Relaxed structures: Pnma SrRuO3(100) on Im-3m Ta(110)

1 cell of SrRuO3(100) on 6 of Ta(110), with [001] along [1-1-1]; the film is strained by +2.8% and +2.5% in the plane and −2.9% along its normal. The learned potential PET-MAD placed the film on the substrate, for up to three pairs of terminations. DFT then relaxed up to 6 Å on each side of the interface, with the rest of the substrate held and the rest of the film rigid, and the same atoms of each slab alone.

The interface (30 O, 10 Ru, 10 Sr and 30 Ta atoms), relaxed in r2SCAN+rVV10:
80
Lattice="-5.7054 0 0 0 -8.0687 0 0 0 38.4" pbc="T T F"
Ta -3.803 -5.382 7.315
Ta -0.95 -5.382 7.315
Ta -4.754 -2.692 7.315
Ta -1.901 -2.692 7.315
Ta -5.705 -0.003 7.315
Ta -2.852 -0.003 7.315
Ta -4.754 -6.725 9.52
Ta -1.901 -6.725 9.52
Ta -2.852 -4.035 9.52
Ta 0 -4.035 9.52
Ta -3.803 -1.346 9.52
Ta -0.951 -1.346 9.52
Ta -3.804 -5.379 11.885
Ta -0.951 -5.379 11.885
Ta -4.755 -2.69 11.885
Ta -1.902 -2.69 11.885
Ta -2.853 0 11.885
Ta 0 0 11.885
Ta -4.786 -6.695 14.236
Ta -1.935 -6.679 14.223
Ta -2.884 -3.996 14.158
Ta -0.029 -4 14.226
Ta -3.842 -1.326 14.176
Ta -0.972 -1.287 14.194
Ta -3.809 -5.231 16.424
Ta -2.992 -8.021 16.51
Ta -4.88 -2.598 16.46
Ta -1.964 -2.568 16.492
Ta -0.146 -8.008 16.561
Ta -0.892 -5.234 16.798
O -3.492 -3.524 17.748
O -3.126 -6.544 17.884
O -2.125 -1.172 18.219
Ru -1.352 -7.212 18.661
O -0.932 -5.229 18.83
Ru -1.59 -3.289 18.838
Sr -4.272 -1.171 19.509
Sr -4.356 -5.154 19.584
O -0.137 -2.886 20.23
O -0.179 -7.574 20.273
O -3.007 -3.276 20.649
O -3.11 -7.077 20.705
Sr -1.69 -1.149 21.751
Ru -4.622 -7.209 21.894
O -4.946 -5.191 21.931
Ru -4.622 -3.17 21.886
Sr -1.775 -5.184 21.999
O -4.293 -1.153 21.974
O -0.556 -7.405 23.048
O -0.551 -2.955 23.033
O -3.411 -6.95 23.438
O -3.401 -3.411 23.41
Sr -4.669 -1.146 24.47
Ru -1.798 -7.197 24.59
O -1.483 -5.18 24.57
Ru -1.798 -3.163 24.59
O -2.113 -1.146 24.609
Sr -4.632 -5.18 24.71
O -0.206 -7.429 25.775
O -0.206 -2.932 25.775
O -3.058 -6.966 26.09
O -3.058 -3.395 26.09
Sr -1.779 -1.146 27.155
Ru -4.651 -7.197 27.275
O -4.966 -5.18 27.256
Ru -4.651 -3.163 27.275
O -4.335 -1.146 27.295
Sr -1.817 -5.18 27.395
O -0.537 -7.429 28.461
O -0.537 -2.932 28.461
O -3.39 -6.966 28.775
O -3.39 -3.395 28.775
Sr -4.669 -1.146 29.841
O -1.483 -5.18 29.941
Ru -1.798 -7.197 29.961
Ru -1.798 -3.163 29.961
O -2.113 -1.146 29.98
Sr -4.632 -5.18 30.081
O -0.206 -7.429 31.146
O -0.206 -2.932 31.146

The strained slab of Pnma SrRuO3(100) alone (30 O, 10 Ru and 10 Sr atoms), relaxed in r2SCAN+rVV10:
50
Lattice="-5.7054 0 0 0 -8.0687 0 0 0 26.88" pbc="T T F"
O -3.168 -7.042 6.956
O -3.167 -3.189 6.957
Ru -1.645 -7.106 7.955
Ru -1.645 -3.124 7.955
Sr -4.266 -1.081 7.961
O -1.666 -1.081 8.034
Sr -4.378 -5.115 8.085
O -1.324 -5.115 8.053
O -5.612 -7.277 9.084
O -5.612 -2.954 9.084
O -2.914 -6.989 9.676
O -2.914 -3.242 9.676
Sr -1.61 -1.081 10.583
Ru -4.506 -7.122 10.734
O -4.759 -5.115 10.74
Ru -4.506 -3.108 10.734
O -4.271 -1.081 10.745
Sr -1.618 -5.115 10.795
O -0.458 -7.319 11.881
O -0.458 -2.912 11.881
O -3.334 -6.942 12.328
O -3.334 -3.288 12.328
Sr -4.59 -1.081 13.32
Ru -1.719 -7.133 13.44
O -1.404 -5.115 13.42
Ru -1.719 -3.098 13.44
O -2.034 -1.081 13.46
Sr -4.553 -5.115 13.56
O -0.127 -7.364 14.626
O -0.127 -2.867 14.626
O -2.979 -6.901 14.94
O -2.979 -3.33 14.94
Sr -1.7 -1.081 16.006
Ru -4.571 -7.133 16.125
O -4.886 -5.115 16.106
Ru -4.571 -3.098 16.125
O -4.256 -1.081 16.145
Sr -1.738 -5.115 16.245
O -0.458 -7.364 17.311
O -0.458 -2.867 17.311
O -3.311 -6.901 17.625
O -3.311 -3.33 17.625
Sr -4.59 -1.081 18.691
Ru -1.719 -7.133 18.811
O -1.404 -5.115 18.791
Ru -1.719 -3.098 18.811
O -2.034 -1.081 18.831
Sr -4.553 -5.115 18.931
O -0.127 -7.364 19.997
O -0.127 -2.867 19.997

The interface (30 O, 10 Ru, 10 Sr and 30 Ta atoms), relaxed in r2SCAN+rVV10:
80
Lattice="-5.7054 0 0 0 -8.0687 0 0 0 38.4" pbc="T T F"
Ta -3.803 -5.382 7.116
Ta -0.95 -5.382 7.116
Ta -4.754 -2.692 7.116
Ta -1.901 -2.692 7.116
Ta -5.705 -0.003 7.116
Ta -2.852 -0.003 7.116
Ta -4.754 -6.725 9.321
Ta -1.901 -6.725 9.321
Ta -2.852 -4.035 9.321
Ta 0 -4.035 9.321
Ta -3.803 -1.346 9.321
Ta -0.951 -1.346 9.321
Ta -3.804 -5.379 11.686
Ta -0.951 -5.379 11.686
Ta -4.755 -2.69 11.686
Ta -1.902 -2.69 11.686
Ta -2.853 0 11.686
Ta 0 0 11.686
Ta -4.746 -6.704 14.032
Ta -1.888 -6.664 13.989
Ta -0.04 -4.056 13.978
Ta -2.885 -4.026 14.013
Ta -3.803 -1.335 13.979
Ta -0.958 -1.312 14.028
Ta -2.715 -8.008 16.103
Ta -2.103 -2.601 16.221
Ta -4.889 -2.721 16.282
Ta -0.896 -5.328 16.42
Ta -3.866 -5.306 16.512
Ta -5.641 -0.013 16.634
O -0.761 -3.408 17.524
O -3.737 -7.104 17.567
O -4.329 -4.587 18.482
O -5.644 -0.453 18.62
Ru -5.269 -6.422 18.674
Ru -4.897 -2.58 18.741
Sr -2.239 -0.313 19.309
Sr -2.14 -4.363 19.438
O -3.507 -2.173 20.158
O -3.513 -6.574 20.338
O -0.707 -6.16 20.349
O -0.675 -2.626 20.521
Sr -5.053 -0.388 21.59
Ru -2.227 -6.415 21.76
Sr -5.072 -4.441 21.834
Ru -2.195 -2.402 21.756
O -1.864 -0.366 21.756
O -2.546 -4.404 21.873
O -3.817 -2.139 22.907
O -3.755 -6.724 22.977
O -0.857 -6.197 23.206
O -0.951 -2.617 23.278
Sr -2.208 -0.385 24.333
O -4.726 -4.42 24.433
Ru -5.042 -6.437 24.453
Ru -5.042 -2.402 24.453
O -5.357 -0.385 24.473
Sr -2.17 -4.42 24.573
O -3.449 -6.668 25.639
O -3.449 -2.171 25.639
O -0.597 -6.205 25.953
O -0.597 -2.634 25.953
Sr -5.023 -0.385 27.018
Ru -2.189 -6.437 27.138
O -2.504 -4.42 27.119
Ru -2.189 -2.402 27.138
O -1.874 -0.385 27.158
Sr -5.06 -4.42 27.258
O -3.781 -6.668 28.324
O -3.781 -2.171 28.324
O -0.928 -6.205 28.638
O -0.928 -2.634 28.638
Sr -2.208 -0.385 29.704
Ru -5.042 -6.437 29.824
O -4.726 -4.42 29.804
Ru -5.042 -2.402 29.824
O -5.357 -0.385 29.844
Sr -2.17 -4.42 29.944
O -3.449 -2.171 31.01
O -0.597 -6.205 31.324

The strained slab of Pnma SrRuO3(100) alone (30 O, 10 Ru and 10 Sr atoms), relaxed in r2SCAN+rVV10:
50
Lattice="-5.7054 0 0 0 -8.0687 0 0 0 26.88" pbc="T T F"
O -3.36 -6.831 6.867
O -0.922 -2.813 6.993
Ru -4.853 -6.775 7.906
O -4.8 -4.746 8.009
Sr -2.179 -4.748 8.033
Ru -5.083 -2.75 7.966
O -5.139 -0.719 7.996
Sr -2.075 -0.679 8.017
O -3.308 -2.614 9.088
O -0.828 -6.643 9.184
O -3.618 -6.924 9.514
O -0.513 -2.905 9.695
Sr -4.987 -0.738 10.644
Ru -2.138 -6.796 10.728
Sr -4.982 -4.854 10.724
O -2.382 -4.779 10.725
Ru -2.134 -2.781 10.74
O -1.872 -0.748 10.709
O -3.773 -2.578 11.88
O -3.583 -7.067 12.053
O -0.709 -6.596 12.124
O -0.938 -2.96 12.322
Sr -2.136 -0.775 13.32
Ru -4.97 -6.826 13.44
O -4.654 -4.809 13.42
Ru -4.97 -2.792 13.44
O -5.285 -0.775 13.46
Sr -2.098 -4.809 13.56
O -3.377 -7.058 14.626
O -3.377 -2.56 14.626
O -0.525 -6.595 14.94
O -0.525 -3.023 14.94
Sr -4.951 -0.775 16.006
Ru -2.117 -6.826 16.125
O -2.432 -4.809 16.106
Ru -2.117 -2.792 16.125
O -1.802 -0.775 16.145
Sr -4.988 -4.809 16.245
O -3.709 -7.058 17.311
O -3.709 -2.56 17.311
O -0.856 -6.595 17.625
O -0.856 -3.023 17.625
Sr -2.136 -0.775 18.691
Ru -4.97 -6.826 18.811
O -4.654 -4.809 18.791
Ru -4.97 -2.792 18.811
O -5.285 -0.775 18.831
Sr -2.098 -4.809 18.931
O -3.377 -2.56 19.997
O -0.525 -6.595 20.311

The interface (30 O, 10 Ru, 10 Sr and 30 Ta atoms), relaxed in r2SCAN+rVV10:
80
Lattice="-5.7054 0 0 0 -8.0687 0 0 0 38.4" pbc="T T F"
Ta -3.803 -5.382 6.788
Ta -0.95 -5.382 6.788
Ta -4.754 -2.692 6.788
Ta -1.901 -2.692 6.788
Ta -5.705 -0.003 6.788
Ta -2.852 -0.003 6.788
Ta -4.754 -6.725 8.993
Ta -1.901 -6.725 8.993
Ta -2.852 -4.035 8.993
Ta 0 -4.035 8.993
Ta -3.803 -1.346 8.993
Ta -0.951 -1.346 8.993
Ta -3.804 -5.379 11.358
Ta -0.951 -5.379 11.358
Ta -4.755 -2.69 11.358
Ta -1.902 -2.69 11.358
Ta -2.853 0 11.358
Ta 0 0 11.358
Ta -1.89 -6.735 13.632
Ta -0.023 -4.068 13.619
Ta -4.724 -6.702 13.717
Ta -2.869 -4.071 13.74
Ta -0.99 -1.379 13.707
Ta -3.83 -1.335 13.659
Ta -4.78 -2.853 15.694
Ta -2.848 -8.051 15.93
Ta -5.646 -0.1 15.92
Ta -0.91 -5.459 16.072
Ta -3.676 -5.423 16.185
Ta -1.931 -2.725 16.301
O -2.295 -1.167 17.522
Ru -1.189 -7.392 17.827
O -0.415 -5.524 18.019
Ru -1.92 -4.212 18.277
Sr -4.626 -1.714 18.71
O -3.386 -3.724 19.491
O -3.438 -7.738 19.644
O -0.528 -8.046 19.71
O -0.593 -3.45 19.787
Ru -4.737 -7.732 20.944
Sr -1.886 -5.887 20.921
O -5.051 -5.778 21.044
Ru -4.774 -3.779 20.967
Sr -1.902 -1.715 21.068
O -4.491 -1.724 21.152
O -3.137 -4.012 22.173
O -3.208 -7.524 22.256
O -0.412 -7.966 22.485
O -0.311 -3.589 22.533
Sr -4.753 -5.773 23.584
Ru -1.919 -7.79 23.704
O -1.604 -5.773 23.724
Ru -1.919 -3.756 23.704
O -2.234 -1.739 23.684
Sr -4.791 -1.739 23.824
O -3.511 -7.559 24.89
O -3.511 -3.987 24.89
O -0.658 -8.022 25.204
O -0.658 -3.524 25.204
Sr -1.938 -5.773 26.27
Ru -4.772 -7.79 26.39
O -5.087 -5.773 26.409
Ru -4.772 -3.756 26.39
O -4.457 -1.739 26.37
Sr -1.9 -1.739 26.509
O -3.18 -7.559 27.575
O -3.18 -3.987 27.575
O -0.327 -8.022 27.889
O -0.327 -3.524 27.889
Sr -4.753 -5.773 28.955
Ru -1.919 -7.79 29.075
O -1.604 -5.773 29.095
Ru -1.919 -3.756 29.075
O -2.234 -1.739 29.055
Sr -4.791 -1.739 29.195
O -3.511 -7.559 30.261
O -3.511 -3.987 30.261
O -0.658 -8.022 30.575
O -0.658 -3.524 30.575
Sr -1.938 -5.773 31.641

The strained slab of Pnma SrRuO3(100) alone (30 O, 10 Ru and 10 Sr atoms), relaxed in r2SCAN+rVV10:
50
Lattice="-5.7054 0 0 0 -8.0687 0 0 0 26.88" pbc="T T F"
Sr -4.414 -2.005 6.914
O -1.458 -6.03 7.005
O -1.968 -2.012 6.97
Ru -1.712 -7.937 7.171
Ru -1.718 -4.111 7.168
O -3.454 -7.873 7.719
O -3.456 -4.221 7.729
O -0.16 -3.647 8.058
O -0.158 -0.354 8.053
Ru -4.471 -8.017 9.402
Ru -4.471 -4.049 9.404
O -4.149 -1.999 9.445
O -4.73 -6.034 9.52
Sr -1.516 -6.026 9.576
Sr -1.55 -1.994 9.613
O -2.825 -7.84 10.59
O -2.825 -4.221 10.593
O -0.039 -3.792 10.969
O -0.04 -0.2 10.967
Sr -4.454 -6.029 12.047
O -1.935 -1.994 12.147
Ru -1.62 -8.046 12.167
O -1.305 -6.029 12.187
Ru -1.62 -4.011 12.167
Sr -4.492 -1.994 12.287
O -3.212 -7.814 13.353
O -3.212 -4.243 13.353
O -0.36 -3.78 13.667
O -0.36 -0.209 13.667
Sr -1.639 -6.029 14.733
O -4.158 -1.994 14.833
Ru -4.473 -8.046 14.853
O -4.788 -6.029 14.872
Ru -4.473 -4.011 14.853
Sr -1.601 -1.994 14.973
O -2.881 -7.814 16.038
O -2.881 -4.243 16.038
O -0.028 -3.78 16.352
O -0.028 -0.209 16.352
Sr -4.454 -6.029 17.418
Ru -1.62 -8.046 17.538
Ru -1.62 -4.011 17.538
O -1.935 -1.994 17.518
O -1.305 -6.029 17.558
Sr -4.492 -1.994 17.658
O -3.212 -7.814 18.724
O -3.212 -4.243 18.724
O -0.36 -3.78 19.038
O -0.36 -0.209 19.038
Sr -1.639 -6.029 20.104
